Relaxed structures: Y4SeSTe4

One point defect at a time was put into Y4SeSTe4: Y vacancy (next to 1 S and 2 Se); Se-on-Te antisite (5-fold site); O interstitial. The perfect cell has 30 atoms. Its lattice was held, and the atoms relaxed.

Y4SeSTe4 (Imm2), relaxed in r2SCAN:
{"group": "Imm2", "cell": {"a": 4.531, "b": 19.6, "c": 7.859}, "sites": [["S", "2b", 0, 0.5, 0.998], ["Se", "2a", 0, 0, 0.0025], ["Te", "4d", 0, 0.1585, 0.3354], ["Te", "4d", 0, 0.3411, 0.3312], ["Y", "2a", 0, 0, 0.3422], ["Y", "2b", 0, 0.5, 0.3245], ["Y", "4d", 0, 0.2507, 0.6665]]}

A neutral Y vacancy (next to 1 S and 2 Se) in Y4SeSTe4 (Imm2), 30-atom cell, relaxed in r2SCAN:
29
Lattice="-4.5312 -7.8586 0 2.2656 3.9293 -9.8001 9.0625 -7.8586 0" pbc="T T T"
Y 9.09 -5.506 -9.768
Y 4.322 -5.318 -9.76
Y 2.17 -1.524 -9.778
Te 4.473 -10.61 -8.269
Te 6.54 -6.792 -8.108
Te 2.143 -6.7 -8.011
Te -0.054 -2.899 -8.03
Te 4.492 -2.74 -7.978
Te 2.139 1.095 -7.977
S 6.595 -11.837 -4.9
S 2.9 -9.574 -4.9
Y 5.49 -9.399 -4.9
Se 8.603 -8.33 -4.9
Se -0.245 -7.681 -4.9
Y 2.506 -6.794 -4.9
Se 5.431 -6.632 -4.9
S 2.514 -4.071 -4.9
Y 0.072 -3.104 -4.9
Y 4.774 -2.496 -4.9
Y 1.744 1.216 -4.9
Te -0.039 -10.599 -1.823
Te -2.392 -6.764 -1.823
Te 2.143 -6.7 -1.789
Te -0.054 -2.899 -1.771
Te 6.54 -6.792 -1.692
Te 4.473 -10.61 -1.531
Y 4.559 -13.365 -0.032
Y -2.361 -9.383 -0.022
Y 4.322 -5.318 -0.04

A neutral Y vacancy (next to 1 S and 2 Se) in Y4SeSTe4 (Imm2), 30-atom cell, relaxed in LDA:
29
Lattice="-4.44 -7.6976 0 2.22 3.8488 -9.5891 8.8799 -7.6976 0" pbc="T T T"
Y 4.249 -5.201 -9.554
Y 2.096 -1.48 -9.578
Y 8.845 -5.337 -9.527
Te 4.386 -10.341 -8.018
Te 6.365 -6.639 -7.853
Te -0.101 -2.805 -7.854
Te 2.082 -6.54 -7.827
Te 4.372 -2.655 -7.809
Te 2.088 1.069 -7.801
S 6.468 -11.671 -4.795
S 2.884 -9.401 -4.795
Y 5.463 -9.241 -4.795
Se 8.396 -8.242 -4.795
Se -0.199 -7.524 -4.795
Y 2.514 -6.691 -4.795
Se 5.43 -6.475 -4.795
S 2.532 -4.017 -4.795
Y 0.083 -3.141 -4.795
Y 4.746 -2.472 -4.795
Y 1.696 1.125 -4.795
Te -0.068 -10.353 -1.78
Te -2.352 -6.628 -1.788
Te 2.082 -6.54 -1.762
Te 6.365 -6.639 -1.736
Te -0.101 -2.805 -1.735
Te 4.386 -10.341 -1.571
Y 4.405 -13.035 -0.062
Y -2.344 -9.178 -0.011
Y 4.249 -5.201 -0.035

A neutral Se-on-Te antisite (5-fold site) in Y4SeSTe4 (Imm2), 30-atom cell, relaxed in r2SCAN:
30
Lattice="-4.5312 -7.8586 0 2.2656 3.9293 -9.8001 9.0625 -7.8586 0" pbc="T T T"
Y 6.769 -9.135 -9.79
Y 4.579 -5.266 -9.752
Y -0.003 -5.231 -9.783
Y 2.268 -1.316 -9.758
Se 6.797 -6.532 -8.163
Te 4.525 -10.49 -7.999
Te 2.288 -6.547 -7.994
Te 4.56 -2.655 -7.985
Te -0.023 -2.61 -7.981
Te 2.229 1.334 -7.991
Y 6.799 -6.48 -5.324
S 6.794 -11.772 -4.866
Y 4.53 -10.54 -4.909
Se -0.003 -7.883 -4.908
Y -2.277 -6.484 -4.877
Y 2.275 -6.486 -4.88
S 6.808 -3.951 -4.87
S 2.263 -3.914 -4.872
Y -0.004 -2.677 -4.877
Y 4.542 -2.703 -4.875
Se 4.571 -7.858 -4.823
Se 9.024 -7.856 -4.803
Te 0.015 -10.471 -1.768
Te 4.522 -10.489 -1.803
Te 2.257 -6.561 -1.763
Te -2.268 -6.527 -1.756
Te 6.808 -6.53 -1.822
Te -0.002 -2.638 -1.762
Y 6.756 -9.156 -0.017
Y 4.556 -5.253 -0.031

A neutral Se-on-Te antisite (5-fold site) in Y4SeSTe4 (Imm2), 30-atom cell, relaxed in LDA (doubtful: it relaxed to a cell whose proportions differ from the given one's by over 8%):
30
Lattice="-4.44 -7.6976 0 2.22 3.8488 -9.5891 8.8799 -7.6976 0" pbc="T T T"
Y 4.487 -5.161 -9.573
Y -0.006 -5.123 -9.573
Y 2.224 -1.291 -9.548
Se 6.667 -6.405 -8.026
Te 4.426 -10.269 -7.849
Te 2.251 -6.426 -7.83
Te 4.486 -2.606 -7.821
Te -0.033 -2.545 -7.806
Te 2.167 1.31 -7.814
Y 6.67 -6.348 -5.254
Y 4.432 -10.312 -4.845
Se -0.004 -7.731 -4.809
Y -2.242 -6.355 -4.787
Y 2.239 -6.36 -4.801
Y 4.463 -2.666 -4.793
Y -0.009 -2.607 -4.785
S 6.651 -11.525 -4.714
S 2.213 -3.832 -4.747
Se 4.506 -7.683 -4.584
S 6.684 -3.894 -4.641
Se 8.819 -7.681 -4.539
Te 4.432 -10.274 -1.8
Te 0.003 -10.241 -1.75
Te 6.671 -6.395 -1.814
Te -2.209 -6.397 -1.729
Te 2.194 -6.429 -1.747
Te 0.005 -2.593 -1.732
Y 4.458 -5.143 -0.064
Y 4.415 -12.794 -0.018
Y 6.618 -8.97 -0.045

A neutral O interstitial in Y4SeSTe4 (Imm2), 30-atom cell, relaxed in r2SCAN:
31
Lattice="-4.5312 -7.8586 0 2.2656 3.9293 -9.8001 9.0625 -7.8586 0" pbc="T T T"
Y -0.087 -5.236 -9.675
Y 2.124 -1.283 -9.731
Y 6.674 -1.222 -9.639
Te 6.55 -6.614 -8.497
Te 4.606 -10.535 -8.006
Te 4.432 -2.665 -8.015
Te -0.252 -2.513 -7.989
Te 2.228 -6.314 -7.942
Te 2.131 1.284 -7.864
Y 5.14 -12.315 -5.578
S 7.133 -4.145 -4.966
Se 0.757 -8.161 -4.873
Se 8.848 -7.281 -4.939
Y 1.998 -5.54 -4.876
O 4.139 -5.325 -4.857
Y 4.704 -3.112 -4.879
S 2.037 -2.694 -4.878
Y 5.975 -6.476 -4.786
S -1.281 -4.854 -4.842
Y -0.586 -2.273 -4.791
Y 2.651 0.329 -4.824
Se 5.543 -9.622 -4.414
Te 4.675 -10.281 -1.866
Te -2.224 -6.745 -1.783
Te 6.509 -6.491 -1.757
Te 2.156 -6.239 -1.794
Te -0.103 -10.558 -1.74
Te -0.099 -2.547 -1.691
Y 4.477 -13.265 -0.204
Y 2.034 -8.974 -0.204
Y 6.794 -9.103 -0.002

A neutral O interstitial in Y4SeSTe4 (Imm2), 30-atom cell, relaxed in LDA:
31
Lattice="-4.44 -7.6976 0 2.22 3.8488 -9.5891 8.8799 -7.6976 0" pbc="T T T"
Y 8.869 -5.048 -9.571
Y -0.088 -5.111 -9.461
Y 2.074 -1.247 -9.511
Y 6.537 -1.193 -9.407
Te 6.423 -6.462 -8.253
Te 4.522 -10.273 -7.822
Te 2.184 -6.187 -7.758
Te 4.319 -2.602 -7.822
Te -0.263 -2.443 -7.817
Te 2.066 1.286 -7.662
Y 5.093 -12.122 -5.491
S 7.022 -4.081 -4.887
Se 0.795 -8.009 -4.762
Se 8.674 -7.137 -4.807
Y 5.833 -6.372 -4.758
Y 1.895 -5.395 -4.769
O 4.036 -5.211 -4.76
Y 4.628 -3.068 -4.761
S 2.005 -2.587 -4.771
S -1.152 -4.796 -4.742
Y -0.585 -2.227 -4.692
Y 2.608 0.251 -4.718
Se 5.409 -9.468 -4.344
Te 4.562 -10.084 -1.809
Te -2.17 -6.59 -1.766
Te 2.106 -6.102 -1.754
Te -0.134 -10.33 -1.704
Te 6.35 -6.369 -1.747
Te -0.09 -2.489 -1.647
Y 4.373 -12.965 -0.239
Y 1.997 -8.788 -0.206
